Relaxed structures from a DFT study of the reaction P2(g) → P2* (adsorption of a growth species) on clean GaAs(001)-β2(2×4)

They can include metastable forms and reference structures, such as a clean host or a free molecule. Learned potentials proposed many of the starting structures, and made any amorphous part.

A slab (As56Ga44H24P2), relaxed in r2SCAN+rVV10 with the first 56 atoms held:
126
Lattice="15.9741 0 0 0 15.9741 0 0 0 25" pbc="T T F"
H 0.833 0 6
H 3.16 0 6
H 7.154 0 6
H 8.82 0 6
H 11.147 0 6
H 15.141 0 6
H 3.16 3.994 6
H 4.827 3.994 6
H 7.154 3.994 6
H 11.147 3.994 6
H 12.814 3.994 6
H 15.141 3.994 6
H 0.833 7.987 6
H 3.16 7.987 6
H 7.154 7.987 6
H 8.82 7.987 6
H 11.147 7.987 6
H 15.141 7.987 6
H 3.16 11.981 6
H 4.827 11.981 6
H 7.154 11.981 6
H 11.147 11.981 6
H 12.814 11.981 6
H 15.141 11.981 6
As 1.997 0 6.994
As 5.99 0 6.994
As 9.984 0 6.994
As 13.977 0 6.994
As 1.997 3.994 6.994
As 5.99 3.994 6.994
As 9.984 3.994 6.994
As 13.977 3.994 6.994
As 1.997 7.987 6.994
As 5.99 7.987 6.994
As 9.984 7.987 6.994
As 13.977 7.987 6.994
As 1.997 11.981 6.994
As 5.99 11.981 6.994
As 9.984 11.981 6.994
As 13.977 11.981 6.994
Ga 1.997 1.997 8.406
Ga 5.99 1.997 8.406
Ga 9.984 1.997 8.406
Ga 13.977 1.997 8.406
Ga 1.997 5.99 8.406
Ga 5.99 5.99 8.406
Ga 9.984 5.99 8.406
Ga 13.977 5.99 8.406
Ga 1.997 9.984 8.406
Ga 5.99 9.984 8.406
Ga 9.984 9.984 8.406
Ga 13.977 9.984 8.406
Ga 1.997 13.977 8.406
Ga 5.99 13.977 8.406
Ga 9.984 13.977 8.406
Ga 13.977 13.977 8.406
As 11.967 1.932 9.76
As 4.013 2.006 9.814
As 0.043 2.068 9.779
As 8.003 2.079 9.801
As 8.001 5.919 9.801
As 4.013 5.979 9.814
As 11.975 9.945 9.757
As 4.015 9.999 9.809
As 0.048 10.057 9.76
As 8.006 10.077 9.802
As 8.013 13.929 9.818
As 4.017 13.972 9.813
As 12.047 6.007 9.899
As 15.952 5.956 9.91
As 12.045 13.945 9.884
As 15.961 13.92 9.891
Ga 8.095 0.032 11.117
Ga 8.056 7.998 11.066
Ga 4.103 0.001 11.169
Ga 12.262 0.009 11.222
Ga 15.823 0.069 11.157
Ga 11.959 3.901 11.23
Ga 4.086 7.991 11.156
Ga 12.325 8.071 11.246
Ga 15.791 8.099 11.18
Ga 4.117 3.993 11.296
Ga 8.016 3.996 11.333
Ga 12.194 11.862 11.279
Ga 4.118 11.985 11.292
Ga 8.062 11.999 11.342
Ga 0.084 3.931 11.368
Ga 15.932 11.897 11.359
As 10.147 8.022 12.418
As 1.971 0.007 12.468
As 6.111 0.013 12.479
As 10.17 0.062 12.473
As 1.96 8.005 12.456
As 6.093 7.993 12.466
As 13.96 3.101 12.559
As 14.057 0.604 12.781
As 2.131 3.983 12.823
As 9.994 3.984 12.761
As 14.079 8.722 12.828
As 14.04 11.26 12.816
As 2.105 11.98 12.766
As 6.082 11.991 12.845
As 10.091 11.991 12.772
As 6.062 3.985 12.856
Ga 2.687 6.166 13.827
Ga 9.506 6.151 13.783
Ga 2.695 9.845 13.828
Ga 9.469 9.862 13.818
Ga 2.702 14.121 13.819
Ga 9.501 14.148 13.814
Ga 2.724 1.823 13.859
Ga 6.18 1.786 14.14
Ga 10.007 1.87 14.126
Ga 6.099 6.191 14.093
Ga 6.094 9.791 14.1
Ga 6.124 14.191 14.114
P 13.522 3.563 14.853
P 11.819 2.72 15.503
As 4.192 1.241 15.627
As 8.117 1.286 15.609
As 4.155 6.741 15.609
As 8.054 6.724 15.592
As 4.152 9.248 15.613
As 8.035 9.235 15.615
As 4.163 14.706 15.608
As 8.071 14.751 15.623

A slab (As56Ga44H24P2), relaxed in r2SCAN+rVV10 with the first 56 atoms held:
126
Lattice="15.9741 0 0 0 15.9741 0 0 0 25" pbc="T T F"
H 0.833 0 6
H 3.16 0 6
H 7.154 0 6
H 8.82 0 6
H 11.147 0 6
H 15.141 0 6
H 3.16 3.994 6
H 4.827 3.994 6
H 7.154 3.994 6
H 11.147 3.994 6
H 12.814 3.994 6
H 15.141 3.994 6
H 0.833 7.987 6
H 3.16 7.987 6
H 7.154 7.987 6
H 8.82 7.987 6
H 11.147 7.987 6
H 15.141 7.987 6
H 3.16 11.981 6
H 4.827 11.981 6
H 7.154 11.981 6
H 11.147 11.981 6
H 12.814 11.981 6
H 15.141 11.981 6
As 1.997 0 6.994
As 5.99 0 6.994
As 9.984 0 6.994
As 13.977 0 6.994
As 1.997 3.994 6.994
As 5.99 3.994 6.994
As 9.984 3.994 6.994
As 13.977 3.994 6.994
As 1.997 7.987 6.994
As 5.99 7.987 6.994
As 9.984 7.987 6.994
As 13.977 7.987 6.994
As 1.997 11.981 6.994
As 5.99 11.981 6.994
As 9.984 11.981 6.994
As 13.977 11.981 6.994
Ga 1.997 1.997 8.406
Ga 5.99 1.997 8.406
Ga 9.984 1.997 8.406
Ga 13.977 1.997 8.406
Ga 1.997 5.99 8.406
Ga 5.99 5.99 8.406
Ga 9.984 5.99 8.406
Ga 13.977 5.99 8.406
Ga 1.997 9.984 8.406
Ga 5.99 9.984 8.406
Ga 9.984 9.984 8.406
Ga 13.977 9.984 8.406
Ga 1.997 13.977 8.406
Ga 5.99 13.977 8.406
Ga 9.984 13.977 8.406
Ga 13.977 13.977 8.406
As 11.967 10.015 9.741
As 4.016 2.006 9.808
As 11.975 1.982 9.767
As 0.048 2.071 9.761
As 8.015 2.094 9.823
As 7.997 5.886 9.795
As 4.012 5.981 9.815
As 4.011 9.991 9.814
As 0.043 10.063 9.775
As 8.001 10.077 9.797
As 8.015 13.879 9.825
As 4.016 13.966 9.811
As 12.046 5.947 9.881
As 15.958 5.91 9.896
As 15.956 13.936 9.901
As 12.048 14 9.899
Ga 7.927 7.978 11.012
Ga 8.069 0.001 11.069
Ga 12.104 8.046 11.11
Ga 15.943 8.042 11.124
Ga 4.093 0.001 11.159
Ga 12.328 0.091 11.234
Ga 15.794 0.102 11.171
Ga 4.065 7.985 11.17
Ga 12.184 3.877 11.334
Ga 4.127 3.989 11.292
Ga 12.138 11.929 11.302
Ga 4.127 11.98 11.291
Ga 15.934 3.892 11.382
Ga 8.096 4.014 11.4
Ga 15.952 11.916 11.372
Ga 8.088 11.954 11.395
As 9.994 7.974 12.298
As 10.158 0.011 12.428
As 1.963 0.012 12.453
As 1.971 7.997 12.522
As 6.051 7.98 12.49
As 14.012 8.824 12.504
As 6.104 15.972 12.467
As 14.084 0.721 12.821
As 14.051 3.261 12.845
As 2.114 3.981 12.767
As 10.127 4.051 12.845
As 14.013 11.33 12.828
As 10.122 11.916 12.839
As 2.114 11.98 12.775
As 6.08 3.996 12.855
As 6.08 11.966 12.857
Ga 2.702 1.844 13.831
Ga 9.515 1.875 13.828
Ga 2.684 6.108 13.849
Ga 2.692 14.137 13.811
Ga 9.527 14.108 13.812
Ga 2.709 9.862 13.866
Ga 9.772 6.251 14.041
Ga 9.842 9.702 14.012
Ga 6.104 1.793 14.103
Ga 6.105 6.184 14.129
Ga 6.134 9.772 14.131
Ga 6.105 14.172 14.097
P 13.329 7.367 14.179
P 11.506 7.979 14.852
As 4.16 1.245 15.615
As 8.052 1.246 15.61
As 4.133 6.721 15.622
As 8.005 6.719 15.632
As 4.159 9.235 15.631
As 8.054 9.238 15.609
As 4.154 14.712 15.601
As 8.057 14.709 15.6

A slab (As56Ga44H24P2), relaxed in r2SCAN+rVV10 with the first 56 atoms held:
126
Lattice="15.9741 0 0 0 15.9741 0 0 0 25" pbc="T T F"
H 0.833 0 6
H 3.16 0 6
H 7.154 0 6
H 8.82 0 6
H 11.147 0 6
H 15.141 0 6
H 3.16 3.994 6
H 4.827 3.994 6
H 7.154 3.994 6
H 11.147 3.994 6
H 12.814 3.994 6
H 15.141 3.994 6
H 0.833 7.987 6
H 3.16 7.987 6
H 7.154 7.987 6
H 8.82 7.987 6
H 11.147 7.987 6
H 15.141 7.987 6
H 3.16 11.981 6
H 4.827 11.981 6
H 7.154 11.981 6
H 11.147 11.981 6
H 12.814 11.981 6
H 15.141 11.981 6
As 1.997 0 6.994
As 5.99 0 6.994
As 9.984 0 6.994
As 13.977 0 6.994
As 1.997 3.994 6.994
As 5.99 3.994 6.994
As 9.984 3.994 6.994
As 13.977 3.994 6.994
As 1.997 7.987 6.994
As 5.99 7.987 6.994
As 9.984 7.987 6.994
As 13.977 7.987 6.994
As 1.997 11.981 6.994
As 5.99 11.981 6.994
As 9.984 11.981 6.994
As 13.977 11.981 6.994
Ga 1.997 1.997 8.406
Ga 5.99 1.997 8.406
Ga 9.984 1.997 8.406
Ga 13.977 1.997 8.406
Ga 1.997 5.99 8.406
Ga 5.99 5.99 8.406
Ga 9.984 5.99 8.406
Ga 13.977 5.99 8.406
Ga 1.997 9.984 8.406
Ga 5.99 9.984 8.406
Ga 9.984 9.984 8.406
Ga 13.977 9.984 8.406
Ga 1.997 13.977 8.406
Ga 5.99 13.977 8.406
Ga 9.984 13.977 8.406
Ga 13.977 13.977 8.406
As 11.971 1.944 9.745
As 4.011 2.005 9.814
As 0.04 2.092 9.78
As 8 2.063 9.797
As 8.002 5.896 9.798
As 4.015 5.979 9.817
As 4.018 9.982 9.815
As 8.009 10.038 9.806
As 11.979 9.966 9.753
As 0.048 10.069 9.765
As 8.006 13.877 9.802
As 4.016 13.954 9.814
As 12.039 6.037 9.887
As 15.959 5.992 9.898
As 12.054 13.983 9.908
As 15.953 13.955 9.91
Ga 8.088 7.958 11.087
Ga 8.045 15.956 11.058
Ga 12.305 0.073 11.25
Ga 15.795 0.123 11.195
Ga 11.962 3.918 11.176
Ga 4.105 7.98 11.18
Ga 15.799 8.116 11.203
Ga 4.078 15.966 11.155
Ga 0.069 3.982 11.337
Ga 4.109 3.991 11.298
Ga 8.014 3.977 11.334
Ga 12.309 8.103 11.255
Ga 12.204 11.881 11.277
Ga 4.121 11.964 11.298
Ga 8.064 11.955 11.344
Ga 15.93 11.914 11.359
As 10.165 7.947 12.414
As 10.133 15.93 12.416
As 1.955 0.003 12.469
As 13.935 3.321 12.548
As 1.975 7.996 12.482
As 6.127 7.961 12.476
As 6.087 15.957 12.466
As 10.013 3.944 12.729
As 2.117 4 12.817
As 14.072 8.742 12.842
As 14.041 11.281 12.818
As 10.096 11.94 12.769
As 2.108 11.961 12.772
As 14.051 0.773 12.851
As 6.063 3.986 12.852
As 6.089 11.951 12.851
Ga 2.695 1.835 13.843
Ga 9.484 1.813 13.787
Ga 2.736 6.16 13.845
Ga 2.733 9.832 13.846
Ga 9.511 9.789 13.817
Ga 2.684 14.108 13.811
Ga 9.475 14.073 13.803
Ga 10.062 6.079 13.998
Ga 6.097 1.784 14.094
Ga 6.228 6.179 14.129
Ga 6.157 9.743 14.123
Ga 6.092 14.154 14.095
P 13.868 4.705 14.591
P 12.348 5.958 14.923
As 4.161 1.236 15.617
As 8.047 1.237 15.6
As 8.216 6.641 15.569
As 4.232 6.722 15.609
As 8.114 9.15 15.632
As 4.204 9.231 15.624
As 4.143 14.702 15.598
As 8.038 14.7 15.603

A slab (As56Ga44H24P2), relaxed in r2SCAN+rVV10 with the first 56 atoms held:
126
Lattice="15.9741 0 0 0 15.9741 0 0 0 25" pbc="T T F"
H 0.833 0 6
H 3.16 0 6
H 7.154 0 6
H 8.82 0 6
H 11.147 0 6
H 15.141 0 6
H 3.16 3.994 6
H 4.827 3.994 6
H 7.154 3.994 6
H 11.147 3.994 6
H 12.814 3.994 6
H 15.141 3.994 6
H 0.833 7.987 6
H 3.16 7.987 6
H 7.154 7.987 6
H 8.82 7.987 6
H 11.147 7.987 6
H 15.141 7.987 6
H 3.16 11.981 6
H 4.827 11.981 6
H 7.154 11.981 6
H 11.147 11.981 6
H 12.814 11.981 6
H 15.141 11.981 6
As 1.997 0 6.994
As 5.99 0 6.994
As 9.984 0 6.994
As 13.977 0 6.994
As 1.997 3.994 6.994
As 5.99 3.994 6.994
As 9.984 3.994 6.994
As 13.977 3.994 6.994
As 1.997 7.987 6.994
As 5.99 7.987 6.994
As 9.984 7.987 6.994
As 13.977 7.987 6.994
As 1.997 11.981 6.994
As 5.99 11.981 6.994
As 9.984 11.981 6.994
As 13.977 11.981 6.994
Ga 1.997 1.997 8.406
Ga 5.99 1.997 8.406
Ga 9.984 1.997 8.406
Ga 13.977 1.997 8.406
Ga 1.997 5.99 8.406
Ga 5.99 5.99 8.406
Ga 9.984 5.99 8.406
Ga 13.977 5.99 8.406
Ga 1.997 9.984 8.406
Ga 5.99 9.984 8.406
Ga 9.984 9.984 8.406
Ga 13.977 9.984 8.406
Ga 1.997 13.977 8.406
Ga 5.99 13.977 8.406
Ga 9.984 13.977 8.406
Ga 13.977 13.977 8.406
As 4.016 2.005 9.808
As 11.972 1.962 9.762
As 0.048 2.075 9.76
As 8.008 2.078 9.809
As 7.999 5.89 9.789
As 4.018 5.985 9.817
As 4.017 9.989 9.815
As 11.968 9.955 9.765
As 0.047 10.057 9.765
As 7.999 10.083 9.787
As 8.008 13.895 9.811
As 4.016 13.969 9.809
As 12.043 5.99 9.91
As 15.956 5.952 9.901
As 15.956 13.936 9.899
As 12.047 13.981 9.906
Ga 7.996 7.987 10.993
Ga 8.061 0 11.075
Ga 4.083 0.001 11.161
Ga 12.335 0.075 11.236
Ga 15.79 0.103 11.163
Ga 4.073 7.988 11.182
Ga 12.293 8.063 11.244
Ga 15.775 8.088 11.173
Ga 12.203 3.884 11.278
Ga 4.106 3.99 11.283
Ga 12.2 11.883 11.278
Ga 4.103 11.982 11.282
Ga 15.925 3.919 11.352
Ga 8.064 3.995 11.355
Ga 15.92 11.904 11.354
Ga 8.062 11.976 11.355
As 10.025 7.991 12.33
As 10.153 0.005 12.429
As 1.956 0.012 12.454
As 6.096 -0.001 12.47
As 1.943 8 12.473
As 6.115 7.985 12.463
As 14.083 0.735 12.819
As 14.043 3.273 12.816
As 2.101 3.986 12.762
As 6.076 3.975 12.835
As 10.084 3.984 12.779
As 14.053 8.717 12.824
As 14.032 11.257 12.819
As 2.098 11.98 12.762
As 6.074 11.994 12.832
As 10.082 11.97 12.781
Ga 2.695 1.85 13.823
Ga 9.491 1.845 13.84
Ga 2.702 6.132 13.794
Ga 2.715 9.848 13.814
Ga 2.684 14.128 13.803
Ga 9.499 14.123 13.822
Ga 9.921 6.174 13.894
Ga 9.908 9.79 13.912
Ga 6.095 1.787 14.112
Ga 6.143 6.166 14.064
Ga 6.147 9.804 14.064
Ga 6.093 14.181 14.107
As 4.146 1.248 15.614
As 8.037 1.246 15.632
As 4.178 6.727 15.565
As 4.19 9.236 15.577
As 4.138 14.714 15.601
As 8.042 14.709 15.62
As 7.614 6.735 16.065
P 10.02 6.852 16.082
P 10.028 9.094 16.093
As 7.621 9.229 16.066

A slab (As56Ga44H24P2), relaxed in r2SCAN+rVV10 with the first 56 atoms held:
126
Lattice="15.9741 0 0 0 15.9741 0 0 0 25" pbc="T T F"
H 0.833 0 6
H 3.16 0 6
H 7.154 0 6
H 8.82 0 6
H 11.147 0 6
H 15.141 0 6
H 3.16 3.994 6
H 4.827 3.994 6
H 7.154 3.994 6
H 11.147 3.994 6
H 12.814 3.994 6
H 15.141 3.994 6
H 0.833 7.987 6
H 3.16 7.987 6
H 7.154 7.987 6
H 8.82 7.987 6
H 11.147 7.987 6
H 15.141 7.987 6
H 3.16 11.981 6
H 4.827 11.981 6
H 7.154 11.981 6
H 11.147 11.981 6
H 12.814 11.981 6
H 15.141 11.981 6
As 1.997 0 6.994
As 5.99 0 6.994
As 9.984 0 6.994
As 13.977 0 6.994
As 1.997 3.994 6.994
As 5.99 3.994 6.994
As 9.984 3.994 6.994
As 13.977 3.994 6.994
As 1.997 7.987 6.994
As 5.99 7.987 6.994
As 9.984 7.987 6.994
As 13.977 7.987 6.994
As 1.997 11.981 6.994
As 5.99 11.981 6.994
As 9.984 11.981 6.994
As 13.977 11.981 6.994
Ga 1.997 1.997 8.406
Ga 5.99 1.997 8.406
Ga 9.984 1.997 8.406
Ga 13.977 1.997 8.406
Ga 1.997 5.99 8.406
Ga 5.99 5.99 8.406
Ga 9.984 5.99 8.406
Ga 13.977 5.99 8.406
Ga 1.997 9.984 8.406
Ga 5.99 9.984 8.406
Ga 9.984 9.984 8.406
Ga 13.977 9.984 8.406
Ga 1.997 13.977 8.406
Ga 5.99 13.977 8.406
Ga 9.984 13.977 8.406
Ga 13.977 13.977 8.406
As 4.012 2.006 9.809
As 11.974 1.958 9.754
As 0.046 2.077 9.757
As 7.999 2.082 9.81
As 8.003 5.91 9.811
As 4.015 5.976 9.811
As 4.016 9.995 9.81
As 8.006 10.031 9.826
As 11.977 9.962 9.752
As 0.046 10.071 9.754
As 8.003 13.891 9.809
As 4.014 13.971 9.808
As 12.048 5.995 9.909
As 15.955 5.953 9.896
As 15.955 13.944 9.896
As 12.048 13.98 9.903
Ga 8.055 0 11.073
Ga 8.1 7.952 11.128
Ga 15.78 8.097 11.149
Ga 4.074 0.002 11.16
Ga 12.33 0.073 11.23
Ga 15.78 0.109 11.162
Ga 4.09 7.984 11.154
Ga 12.334 8.083 11.225
Ga 12.177 3.876 11.271
Ga 15.901 3.92 11.346
Ga 4.087 3.989 11.288
Ga 12.206 11.881 11.268
Ga 15.912 11.915 11.344
Ga 4.094 11.986 11.282
Ga 8.051 11.964 11.346
Ga 8.057 4.006 11.356
As 1.948 8.013 12.424
As 10.148 15.972 12.421
As 1.946 0.017 12.451
As 6.085 0.001 12.468
As 6.088 7.973 12.498
As 10.203 7.976 12.451
As 10.082 3.976 12.734
As 14.074 0.737 12.818
As 14.023 3.276 12.809
As 2.071 3.984 12.757
As 6.047 3.976 12.849
As 14.086 8.726 12.812
As 14.037 11.264 12.813
As 2.082 11.991 12.753
As 6.051 11.987 12.838
As 10.089 11.98 12.77
Ga 2.675 1.852 13.829
Ga 9.492 1.856 13.803
Ga 2.571 6.146 13.8
Ga 9.502 9.84 13.805
Ga 2.644 9.852 13.812
Ga 2.667 14.135 13.804
Ga 9.466 14.123 13.8
Ga 9.993 6.108 14.01
Ga 6.076 1.782 14.118
Ga 5.833 6.147 14.103
Ga 6.016 9.799 14.099
Ga 6.073 14.183 14.106
As 7.97 6.847 15.226
As 4.128 1.246 15.62
As 8.04 1.258 15.607
As 3.976 6.741 15.635
As 4.073 9.25 15.618
As 7.984 9.304 15.587
As 4.119 14.713 15.604
As 8.028 14.72 15.608
P 11.024 5.834 16.127
P 9.286 6.226 17.103

A slab (As56Ga44H24P2), relaxed in r2SCAN+rVV10 with the first 56 atoms held:
126
Lattice="15.9741 0 0 0 15.9741 0 0 0 25" pbc="T T F"
H 0.833 0 6
H 3.16 0 6
H 7.154 0 6
H 8.82 0 6
H 11.147 0 6
H 15.141 0 6
H 3.16 3.994 6
H 4.827 3.994 6
H 7.154 3.994 6
H 11.147 3.994 6
H 12.814 3.994 6
H 15.141 3.994 6
H 0.833 7.987 6
H 3.16 7.987 6
H 7.154 7.987 6
H 8.82 7.987 6
H 11.147 7.987 6
H 15.141 7.987 6
H 3.16 11.981 6
H 4.827 11.981 6
H 7.154 11.981 6
H 11.147 11.981 6
H 12.814 11.981 6
H 15.141 11.981 6
As 1.997 0 6.994
As 5.99 0 6.994
As 9.984 0 6.994
As 13.977 0 6.994
As 1.997 3.994 6.994
As 5.99 3.994 6.994
As 9.984 3.994 6.994
As 13.977 3.994 6.994
As 1.997 7.987 6.994
As 5.99 7.987 6.994
As 9.984 7.987 6.994
As 13.977 7.987 6.994
As 1.997 11.981 6.994
As 5.99 11.981 6.994
As 9.984 11.981 6.994
As 13.977 11.981 6.994
Ga 1.997 1.997 8.406
Ga 5.99 1.997 8.406
Ga 9.984 1.997 8.406
Ga 13.977 1.997 8.406
Ga 1.997 5.99 8.406
Ga 5.99 5.99 8.406
Ga 9.984 5.99 8.406
Ga 13.977 5.99 8.406
Ga 1.997 9.984 8.406
Ga 5.99 9.984 8.406
Ga 9.984 9.984 8.406
Ga 13.977 9.984 8.406
Ga 1.997 13.977 8.406
Ga 5.99 13.977 8.406
Ga 9.984 13.977 8.406
Ga 13.977 13.977 8.406
As 11.972 10.034 9.738
As 4.017 2.009 9.81
As 11.976 1.989 9.763
As 0.049 2.07 9.764
As 8.01 2.089 9.811
As 7.993 5.886 9.785
As 4.013 5.982 9.82
As 0.037 10.049 9.797
As 4.013 9.983 9.82
As 7.996 10.079 9.783
As 8.009 13.895 9.808
As 4.017 13.963 9.813
As 15.956 5.898 9.907
As 12.055 5.96 9.906
As 15.963 13.934 9.893
As 12.045 14.013 9.885
Ga 7.977 7.983 11
Ga 8.067 0.005 11.066
Ga 12.12 8.088 11.128
Ga 4.092 0 11.158
Ga 12.328 0.094 11.223
Ga 15.797 0.095 11.167
Ga 4.083 7.981 11.186
Ga 15.955 8.019 11.154
Ga 4.131 3.991 11.3
Ga 4.13 11.974 11.292
Ga 12.155 11.952 11.273
Ga 12.166 3.867 11.356
Ga 15.924 3.881 11.4
Ga 8.084 4.003 11.377
Ga 15.965 11.927 11.368
Ga 8.071 11.974 11.351
As 9.998 7.907 12.31
As 10.157 15.967 12.416
As 1.965 0.01 12.454
As 6.096 7.975 12.48
As 6.103 15.971 12.465
As 1.988 7.983 12.554
As 14.008 8.9 12.61
As 14.085 0.691 12.813
As 2.119 3.981 12.78
As 10.09 4.009 12.808
As 14.023 11.396 12.814
As 10.106 11.949 12.777
As 2.123 11.975 12.782
As 14.04 3.23 12.858
As 6.094 3.997 12.856
As 6.093 11.966 12.851
Ga 2.709 1.841 13.833
Ga 9.509 1.852 13.804
Ga 9.631 9.75 13.816
Ga 2.696 14.136 13.812
Ga 9.503 14.107 13.8
Ga 2.747 6.094 13.863
Ga 2.748 9.86 13.87
Ga 6.112 1.792 14.102
Ga 6.218 6.188 14.131
Ga 10.017 6.197 14.106
Ga 6.183 9.766 14.12
Ga 6.106 14.171 14.095
P 12.457 8.307 14.292
P 12.436 6.293 14.474
As 4.167 1.242 15.615
As 8.062 1.239 15.603
As 4.228 6.718 15.614
As 8.154 6.711 15.619
As 4.224 9.233 15.627
As 8.142 9.219 15.622
As 4.158 14.709 15.603
As 8.054 14.703 15.601

A slab (As56Ga44H24P2), relaxed in r2SCAN+rVV10 with the first 56 atoms held:
126
Lattice="15.9741 0 0 0 15.9741 0 0 0 25" pbc="T T F"
H 0.833 0 6
H 3.16 0 6
H 7.154 0 6
H 8.82 0 6
H 11.147 0 6
H 15.141 0 6
H 3.16 3.994 6
H 4.827 3.994 6
H 7.154 3.994 6
H 11.147 3.994 6
H 12.814 3.994 6
H 15.141 3.994 6
H 0.833 7.987 6
H 3.16 7.987 6
H 7.154 7.987 6
H 8.82 7.987 6
H 11.147 7.987 6
H 15.141 7.987 6
H 3.16 11.981 6
H 4.827 11.981 6
H 7.154 11.981 6
H 11.147 11.981 6
H 12.814 11.981 6
H 15.141 11.981 6
As 1.997 0 6.994
As 5.99 0 6.994
As 9.984 0 6.994
As 13.977 0 6.994
As 1.997 3.994 6.994
As 5.99 3.994 6.994
As 9.984 3.994 6.994
As 13.977 3.994 6.994
As 1.997 7.987 6.994
As 5.99 7.987 6.994
As 9.984 7.987 6.994
As 13.977 7.987 6.994
As 1.997 11.981 6.994
As 5.99 11.981 6.994
As 9.984 11.981 6.994
As 13.977 11.981 6.994
Ga 1.997 1.997 8.406
Ga 5.99 1.997 8.406
Ga 9.984 1.997 8.406
Ga 13.977 1.997 8.406
Ga 1.997 5.99 8.406
Ga 5.99 5.99 8.406
Ga 9.984 5.99 8.406
Ga 13.977 5.99 8.406
Ga 1.997 9.984 8.406
Ga 5.99 9.984 8.406
Ga 9.984 9.984 8.406
Ga 13.977 9.984 8.406
Ga 1.997 13.977 8.406
Ga 5.99 13.977 8.406
Ga 9.984 13.977 8.406
Ga 13.977 13.977 8.406
As 4.015 2.011 9.815
As 11.977 1.974 9.758
As 0.045 2.071 9.78
As 8.002 2.075 9.799
As 7.997 5.919 9.794
As 4.015 5.983 9.818
As 11.975 9.95 9.759
As 4.017 9.987 9.815
As 0.047 10.05 9.767
As 8.005 10.056 9.802
As 8.006 13.894 9.805
As 4.016 13.961 9.813
As 12.029 6.03 9.872
As 15.956 5.962 9.908
As 15.958 13.926 9.9
As 12.051 13.976 9.904
Ga 8.059 -0.001 11.068
Ga 8.062 7.982 11.086
Ga 12.311 0.073 11.223
Ga 15.82 0.082 11.174
Ga 4.093 7.985 11.179
Ga 15.784 8.091 11.195
Ga 4.092 15.971 11.154
Ga 4.124 3.999 11.299
Ga 8.004 4.007 11.322
Ga 12.013 3.956 11.255
Ga 12.279 8.069 11.262
Ga 12.204 11.871 11.272
Ga 4.114 11.971 11.296
Ga 8.058 11.972 11.341
Ga 0.113 3.946 11.357
Ga 15.922 11.893 11.362
As 10.118 7.972 12.426
As 10.15 15.966 12.425
As 1.971 0.002 12.465
As 1.962 7.998 12.477
As 6.109 7.978 12.483
As 6.098 15.97 12.469
As 14.009 3.168 12.581
As 9.995 3.994 12.74
As 14.087 0.644 12.834
As 2.147 3.998 12.827
As 14.057 8.706 12.832
As 14.033 11.255 12.822
As 2.102 11.965 12.771
As 6.081 11.969 12.846
As 10.092 11.967 12.764
As 6.071 4.004 12.864
Ga 2.708 1.828 13.845
Ga 9.489 1.841 13.808
P 12.329 5.557 13.781
Ga 2.733 6.171 13.844
Ga 2.715 9.836 13.842
Ga 9.484 9.83 13.809
Ga 2.689 14.11 13.814
Ga 9.481 14.104 13.8
Ga 6.102 1.794 14.101
Ga 6.201 6.203 14.142
Ga 9.95 6.17 14.089
Ga 6.129 9.771 14.123
Ga 6.095 14.167 14.098
P 13.328 4.044 14.701
As 4.167 1.235 15.625
As 8.049 1.245 15.612
As 4.208 6.736 15.621
As 4.18 9.245 15.626
As 8.081 9.23 15.64
As 4.149 14.701 15.603
As 8.044 14.709 15.606
As 8.136 6.719 15.652
